Relaxed structures: Os3Ti on amorphous SiO2

The learned potential PET-MAD made the oxide and the electrode by melting and quenching. DFT then relaxed the atoms toward forces of 0.1 eV/Å.

A periodic stack of oxide and electrode (O68Os61Si34Ti20), relaxed in r2SCAN:
183
Lattice="10.5 0 0 0 10.5 0 0 0 24.6457" pbc="T T T"
O 5.405 3.801 0.005
Si 3.075 6.37 0.519
Si 5.901 5.234 0.608
O 4.759 9.847 0.638
Si 3.521 0.408 0.811
O 8.496 3.17 0.8
O 2.255 4.974 0.752
O 4.595 6.104 0.938
O 7.353 10.133 0.924
Si 10.006 7.36 1.13
O 2.142 10.148 1.161
O 8.412 7.346 1.299
O 2.456 7.574 1.381
O 10.476 5.856 1.532
O 0.39 3.17 1.628
Si 1.031 4.662 1.757
O 6.894 5.274 1.902
O 3.797 1.501 1.975
Si 1.734 8.86 2.033
Si 9.388 2.64 2.072
O 0.16 8.512 2.072
O 9.233 0.996 2.208
Si 7.73 0.324 2.353
Si 7.557 6.647 2.507
O 6.883 1.681 2.67
O 6.289 7.598 2.816
O 1.604 4.675 3.292
Si 4.033 2.189 3.395
O 5.137 3.408 3.389
O 9.001 3.321 3.482
O 2.229 9.173 3.544
O 7.319 9.832 3.585
O 8.512 6.603 3.797
O 3.134 6.725 3.76
Si 6.31 2.399 3.997
Si 6.278 8.633 4.056
O 2.673 2.479 4.174
O 4.685 9.032 4.226
Si 3.295 8.265 4.346
O 5.05 1.293 4.411
Si 1.696 3.68 4.589
O 0.397 6.504 4.699
Si 1.966 6.318 4.848
O 0.315 3.144 5.115
O 7.318 2.777 5.188
Si 9.075 3.324 5.19
Si 9.307 6.565 5.28
O 6.615 7.9 5.42
O 2.305 4.871 5.617
O 8.911 4.939 5.619
O 2.517 7.689 5.745
Os 4.465 1.015 6.427
Ti 6.869 7.753 7.247
Ti 7.515 2.318 7.427
Os 10.026 2.562 7.374
Os 8.691 10.306 7.371
Os 9.35 7.602 7.535
Os 6.221 10.205 7.595
Os 4.682 3.039 7.678
Ti 2.923 4.717 7.707
Os 0.719 10.104 7.727
Os 2.309 1.533 7.839
Os 8.439 5.082 7.784
Ti 2.217 7.929 7.763
Os 5.984 5.104 8.107
Os 3.741 9.736 8.149
Os 4.31 6.841 8.86
Ti 9.784 1.076 9.314
Ti 4.599 1.266 9.489
Os 1.809 3.137 9.591
Os 1.732 5.998 9.598
Os 0.312 8.562 9.594
Ti 8.271 8.99 9.576
Os 7.1 0.896 9.671
Ti 9.73 3.857 9.669
Os 6.822 3.542 9.893
Os 9.512 6.379 9.853
Os 5.551 9.028 9.886
Os 4.176 4.201 10.041
Ti 1.987 0.262 10.144
Ti 6.696 6.429 10.299
Os 3.095 8.394 10.594
Os 9.748 10.236 11.544
Os 8.409 2.116 11.574
Os 0.52 2.102 11.716
Os 5.678 2.138 11.706
Os 3.132 2.333 11.655
Ti 3.252 5.882 11.697
Os 8.344 4.851 11.761
Ti 0.803 7.421 11.772
Os 0.532 4.812 11.858
Os 8.295 7.731 11.941
Os 4.27 10.366 11.901
Os 6.925 10.029 11.969
Os 5.614 4.727 12.147
Os 5.457 7.838 12.284
Os 1.616 10.091 12.627
Os 2.859 8.08 13.288
Os 7.163 3.163 13.627
Os 9.687 3.443 13.614
Os 1.864 3.375 13.666
Os 9.662 6.139 13.665
Ti 7.016 6.186 13.709
Os 8.429 0.759 13.837
Ti 9.978 8.928 13.764
Os 5.866 0.833 13.982
Os 3.096 1.115 14.076
Os 4.557 3.29 14.07
Os 1.691 5.944 14.079
Os 4.511 6.05 14.204
Os 7.354 8.912 14.272
Os 0.483 1.28 14.369
Ti 4.794 9.041 14.571
Os 8.181 4.594 15.572
Ti 1.888 9.771 15.567
Ti 0.31 4.728 15.942
Os 8.456 7.111 15.872
Os 0.425 7.498 15.93
Os 9.486 9.891 15.878
Os 6.63 2.313 15.957
Os 2.979 7.4 16.023
Os 2.294 2.382 16.111
Os 2.989 4.788 16.053
Os 5.671 4.757 16.078
Os 4.394 0.743 16.226
Ti 9.174 1.996 16.192
Os 6.033 7.309 16.169
Ti 6.946 10.352 16.632
Os 4.478 9.043 17.21
Ti 4.367 2.919 17.532
Os 1.512 6.078 17.653
Os 4.421 6.119 17.723
O 7.015 0.261 18.506
O 8.888 1.888 19.102
Si 5.65 8.675 19.348
O 1.186 1.925 19.379
Si 7.386 1.355 19.581
O 3.924 2.557 19.647
O 5.4 6.961 19.568
O 6.445 2.703 19.763
O 0.889 5.932 19.816
Si 10.185 2.102 20.02
Si 2.464 2.228 20.338
O 7.082 8.624 20.374
Si 5.162 3.178 20.617
O 10.073 3.635 20.598
O 5.016 9.688 20.6
O 4.893 4.757 20.673
Si 0.817 4.601 20.89
O 2.117 3.66 21.045
Si 5.657 6.159 20.967
O 7.269 0.679 21.079
O 2.587 7.454 21.118
O 10.112 1.003 21.178
Si 1.072 6.95 21.173
O 2.73 1.06 21.394
Si 6.475 9.772 21.384
O 7.12 5.669 21.472
O 0.106 8.153 21.607
O 5.011 2.645 22.14
O 0.783 5.643 22.135
O 4.984 7.133 22.087
Si 3.522 7.74 22.42
Si 10.125 0.692 22.748
Si 2.631 0.265 22.791
O 8.401 7.399 22.793
O 3.339 9.309 22.779
Si 7.837 5.909 22.918
O 7.361 3.009 23.021
Si 9.676 8.333 22.951
O 6.357 9.601 23.024
O 9.201 9.888 23.051
O 1.074 0.14 23.16
O 8.996 4.821 23.358
O 9.779 2.1 23.478
Si 5.861 2.724 23.529
O 2.964 6.83 23.625
Si 8.719 3.279 23.844
O 3.279 1.119 24.013
O 6.693 5.923 24.035
O 5.918 1.339 24.291
O 10.45 7.796 24.268
Si 6.14 10.27 24.495

A periodic stack of oxide and electrode (O68Os61Si34Ti20), relaxed in r2SCAN:
183
Lattice="10.5 0 0 0 10.5 0 0 0 27.0453" pbc="T T T"
O 1.875 7.772 0.1
O 6.557 7.935 0.087
O 5.391 5.528 0.228
Si 3.202 8.606 0.496
Si 5.163 3.998 0.69
O 9.271 4.072 0.848
O 6.627 3.363 0.929
Si 0.131 4.955 0.956
Si 5.695 6.923 0.989
O 1.495 4.089 1.156
O 4.266 7.641 1.258
O 7.245 10.166 1.327
O 2.914 9.836 1.488
Si 8.052 3.418 1.69
O 4.118 3.966 1.944
O 8.491 1.915 2.021
O 2.479 1.851 2.076
Si 2.582 3.458 2.179
O 10.456 5.923 2.237
O 6.568 6.567 2.322
Si 8.106 0.418 2.451
Si 2.709 0.374 2.686
O 9.477 10.112 2.678
O 7.779 4.269 3.044
Si 7.289 5.732 3.516
O 1.447 10.376 3.548
O 3.963 0.44 3.717
O 2.212 3.927 3.678
Si 10.229 6.542 3.703
O 0.208 8.067 3.691
O 7.253 0.479 3.814
Si 0.044 9.646 3.787
O 8.635 6.466 4.074
O 4.894 7.897 4.444
O 6.131 5.53 4.662
O 0.73 5.819 4.756
O 0.132 2.105 4.885
Si 2.034 4.895 4.955
Si 4.871 6.419 5.145
O 3.444 5.688 5.172
Si 4.066 0.682 5.322
O 10.027 10.052 5.277
Si 6.94 0.521 5.39
O 5.542 1.337 5.612
O 2.801 1.58 5.761
Si 9.829 1.035 5.874
Si 1.392 2.334 5.947
Si 5.247 8.677 5.872
O 6.658 9.477 5.887
O 8.238 1.206 6.133
O 4.061 9.748 6.107
O 1.712 3.886 6.193
O 5.277 7.154 6.633
O 0.472 1.442 7.067
Ti 6.042 6.064 8.412
Os 1.839 7.573 8.936
Ti 1.007 0.995 9.031
Os 10.201 4.709 9.516
Ti 8.044 10.053 9.635
Os 8.891 2.435 9.671
Ti 9.344 7.073 9.719
Os 0.12 9.318 9.68
Os 2.935 9.704 9.704
Ti 6.337 2.262 9.766
Os 2.33 5.243 9.809
Os 7.639 4.86 9.9
Os 4.748 4.612 9.962
Os 5.372 10.152 10.038
Os 6.862 7.666 10.093
Ti 4.247 7.517 10.247
Ti 3.572 2.379 10.259
Os 1.173 3.028 10.687
Os 10 0.813 11.18
Ti 1.32 7.712 11.288
Os 2.005 0.602 11.608
Os 5.965 5.81 11.726
Os 7.379 0.996 11.794
Ti 8.766 3.537 11.81
Os 0.364 5.442 11.823
Os 8.877 9.007 11.838
Ti 3.221 5.533 12.144
Os 8.397 6.45 12.053
Os 4.79 0.922 12.189
Ti 6.242 8.953 12.197
Os 3.469 8.895 12.287
Ti 5.692 3.257 12.45
Os 2.87 2.756 12.773
Os 0.25 2.52 13.155
Os 0.935 9.536 13.356
Os 9.19 0.402 13.642
Os 4.942 6.992 13.708
Os 10.039 7.299 13.705
Os 2.284 7.33 13.915
Os 2.955 0.473 14.046
Os 7.837 2.66 14.015
Os 9.512 4.795 14.046
Os 1.77 4.774 14.096
Os 6.532 0.197 14.155
Os 7.543 8.038 14.213
Os 4.379 4.361 14.297
Os 6.87 5.369 14.3
Os 4.529 9.223 14.898
Ti 5.332 2.13 15.346
Os 0.699 0.814 15.447
Os 2.71 2.685 15.435
Os 9.771 9.121 15.429
Ti 0.131 3.292 15.795
Os 3.412 6.275 15.908
Os 0.662 6.381 15.939
Ti 1.792 8.834 15.899
Ti 8.326 1.027 16.041
Os 8.646 6.374 15.985
Os 5.953 7.082 16.184
Os 8.001 3.892 16.327
Os 5.616 4.506 16.644
Os 3.29 0.534 16.767
Os 5.916 10.462 16.819
Os 7.838 8.676 16.916
Os 2.08 4.616 17.419
Os 4.002 8.586 17.447
Os 1.367 2.099 17.698
Os 10.066 4.675 17.74
Os 10.2 10.489 17.68
Os 6.606 2.311 17.888
Os 3.878 2.965 17.857
Os 2.097 7.072 18.025
Ti 10.062 7.805 18.005
Os 9.156 2.314 18.072
Os 4.62 6.01 18.32
Ti 7.512 6.249 18.319
Os 1.793 9.594 18.461
Os 7.726 0.069 18.631
Os 6.095 8.449 18.649
Ti 4.6 0.593 18.862
Ti 5.532 3.741 19.519
O 9.103 6.956 19.542
Si 0.789 9.286 20.565
O 0.76 2.491 20.841
O 0.1 5.195 20.84
Si 9.898 6.663 20.937
O 9.764 9.847 21.024
O 0.562 7.751 21.243
O 8.887 3.364 21.502
Si 10.452 3.747 21.508
O 1.758 10.373 21.468
O 6.277 3.203 21.711
Si 1.29 1.348 21.916
O 7.941 0.865 21.994
Si 7.751 2.44 22.127
O 8.744 6.604 22.091
Si 9.304 0.043 22.386
O 3.45 7.559 22.524
O 6.298 7.678 22.522
O 2.479 2.193 22.659
O 10.469 1.081 22.873
O 2.95 4.93 22.935
O 0.537 3.899 23.047
Si 7.498 6.727 23.088
Si 6.28 3.799 23.324
Si 4.883 7.922 23.272
Si 2.092 3.612 23.39
O 6.773 5.306 23.352
Si 3.148 6.372 23.649
O 9.005 9.532 23.595
O 7.515 2.81 23.714
O 4.917 9.424 23.852
O 4.962 3.474 24.139
O 4.593 6.72 24.395
O 8.048 7.309 24.504
O 1.985 6.519 24.749
O 2.494 3.304 24.937
Si 9.031 8.552 24.866
O 4.046 1.108 25
Si 3.983 2.7 25.178
O 0.014 8.056 25.237
Si 4.692 10.163 25.267
Si 1.044 7.048 25.948
O 6.09 10.336 26.052
O 3.731 9.227 26.155
O 8.508 9.341 26.178
O 0.263 5.811 26.641
O 4.432 3.078 26.656
Si 7.101 9.446 26.941

A periodic stack of oxide and electrode (O68Os61Si34Ti20), relaxed in r2SCAN:
183
Lattice="10.5 0 0 0 10.5 0 0 0 27.6891" pbc="T T T"
O 5.115 2.062 0.246
Si 9.467 8.177 1.016
O 8.12 9.071 1.016
O 2.987 0.847 1.159
Si 6.61 9.562 1.201
Si 5.598 1.937 1.776
O 9.608 6.75 1.807
O 10.48 9.148 1.774
O 6.383 0.531 1.934
O 5.997 8.349 2.062
O 0.789 0.953 2.316
O 6.183 3.369 2.376
O 3.894 4.988 2.548
O 1.728 6.62 2.465
Si 2.374 1.305 2.64
O 4.229 2.221 2.761
Si 0.188 6.261 2.932
Si 10.368 10.294 2.889
Si 4.764 3.77 3.16
O 0.146 4.665 3.195
O 8.889 0.386 3.342
Si 3.084 6.233 3.265
O 1.928 2.741 3.373
O 4.124 7.445 3.477
Si 5.65 7.949 3.559
O 2.895 0.194 3.737
Si 0.621 3.4 4.098
O 0.442 9.649 4.243
O 6.603 6.853 4.332
O 10.297 6.975 4.327
O 9.744 2.589 4.392
O 5.88 9.297 4.45
Si 8.774 1.321 4.691
O 4.883 4.067 4.724
O 2.617 5.853 4.749
O 7.205 1.706 5.061
Si 3.164 0.186 5.333
O 4.355 1.327 5.455
O 1.24 3.798 5.562
Si 0.291 10.027 5.81
O 9.473 0.503 5.933
Si 6.961 6.727 5.935
Si 10.143 7.067 5.932
Si 5.864 1.605 6.022
Si 2.003 5.13 6.047
Si 5.494 9.281 6.022
O 3.881 9.359 6.007
O 1.728 0.274 6.117
O 8.557 6.674 6.224
Si 4.981 4.348 6.329
O 10.445 8.574 6.468
O 6.102 5.497 6.553
O 0.806 6.113 6.61
O 6.242 8.015 6.7
O 6.127 0.122 6.773
O 5.649 2.963 6.875
O 3.453 4.82 6.895
Ti 6.175 10.496 8.887
Os 9.533 0.691 9.085
Os 0.951 9.498 9.18
Ti 3.154 5.584 9.308
Os 1.084 6.923 9.477
Ti 5.729 6.882 9.602
Os 3.678 2.924 9.931
Os 3.867 0.396 10.002
Os 1.385 1.587 9.951
Os 6.26 2.1 10.008
Os 9.403 3.036 10
Os 1.314 4.125 9.984
Os 3.159 8.346 10.138
Os 7.755 4.903 10.271
Os 7.922 10.003 10.535
Os 5.395 4.607 10.617
Os 5.55 8.945 10.873
Os 10.063 8.401 10.975
Os 10.053 5.659 11.169
Os 7.78 7.381 11.159
Os 9.954 0.703 11.564
Os 1.748 10.014 11.569
Os 4.364 6.744 11.793
Ti 7.845 2.819 11.915
Os 2.98 4.604 11.904
Ti 5.679 0.744 12
Os 1.653 7.261 11.998
Os 3.129 1.724 12.071
Ti 0.496 3.05 12.252
Os 6.822 5.375 12.781
Os 5.195 3.23 12.933
Os 8.139 9.655 13.049
Ti 3.666 9.355 13.186
Ti 9.214 6.873 13.331
Os 6.182 7.899 13.26
Os 0.889 5.204 13.574
Ti 0.282 9.335 13.575
Os 9.419 1.466 13.89
Os 8.916 4.213 13.904
Os 1.609 1.025 13.977
Os 7.021 1.586 14.127
Ti 2.803 3.471 14.169
Os 4.612 5.603 14.225
Os 4.205 1.141 14.506
Ti 2.018 7.25 14.581
Os 6.195 9.838 14.889
Os 6.516 3.965 14.974
Os 0.574 3.067 15.258
Os 7.024 6.448 15.393
Os 4.5 7.904 15.365
Ti 8.57 8.625 15.393
Os 2.262 9.612 15.518
Ti 9.924 5.538 15.875
Os 10.46 0.346 16.04
Os 2.219 5.265 16.077
Ti 8.646 2.79 16.253
Os 4.272 3.696 16.251
Os 0.302 8.101 16.341
Os 5.845 1.663 16.531
Ti 2.537 1.681 16.648
Os 7.942 0.245 16.693
Ti 4.378 10.029 16.856
Os 4.707 6.158 17.202
Os 6.342 8.348 17.202
Os 6.639 4.354 17.537
Os 8.36 6.703 17.596
Os 0.839 3.685 17.74
Ti 2.744 7.703 17.733
Os 0.441 6.209 18.039
Os 10.007 1.675 18.191
Os 1.232 9.976 18.19
Ti 9.055 9.228 18.269
Os 3.099 4.438 18.401
Os 9.048 4.438 18.398
Os 7.562 2.256 18.538
Os 4.569 2.443 18.568
Os 6.136 0.114 18.683
Os 3.491 0.219 19.018
Os 4.791 8.368 19.115
Ti 6.273 6.123 19.182
Ti 1.716 1.869 19.602
O 7.921 9.846 19.86
Si 0.753 9.563 20.422
O 0.661 0.656 21.121
O 7.37 7.671 21.147
O 9.892 8.862 21.172
Si 8.285 9.074 21.214
O 1.944 8.965 21.406
O 4.685 8.447 21.584
O 5.536 5.92 21.735
O 2.984 6.548 21.78
Si 5.992 7.491 21.965
Si 3.102 8.146 22.063
O 1.287 2.775 22.202
O 3.552 4.096 22.414
Si 4.097 5.601 22.48
Si 0.768 1.27 22.588
O 7.803 9.709 22.67
Si 2.15 3.768 23.157
O 6.325 7.765 23.522
O 9.979 1.135 23.612
O 1.325 5.106 23.58
O 1.747 0.498 23.669
O 3.048 8.351 23.675
O 4.277 6.076 24.038
Si 7.17 9.059 24.03
O 2.474 3.003 24.534
Si 0.505 0.486 24.762
Si 3.539 7.316 24.821
O 6.114 9.98 24.873
O 10.316 6.773 24.957
O 8.326 8.537 25.034
Si 1.049 5.722 25.071
O 0.205 9.507 25.305
O 2.305 6.609 25.604
Si 9.796 8.182 25.59
O 0.691 1.615 25.923
Si 1.641 2.952 25.92
O 4.4 8.2 25.868
O 0.867 4.395 26.041
Si 5.066 9.668 26.092
O 3.934 0.333 26.34
O 2.744 2.706 27.062
O 9.821 7.914 27.171
Si 3.659 1.447 27.505
O 5.91 9.614 27.461
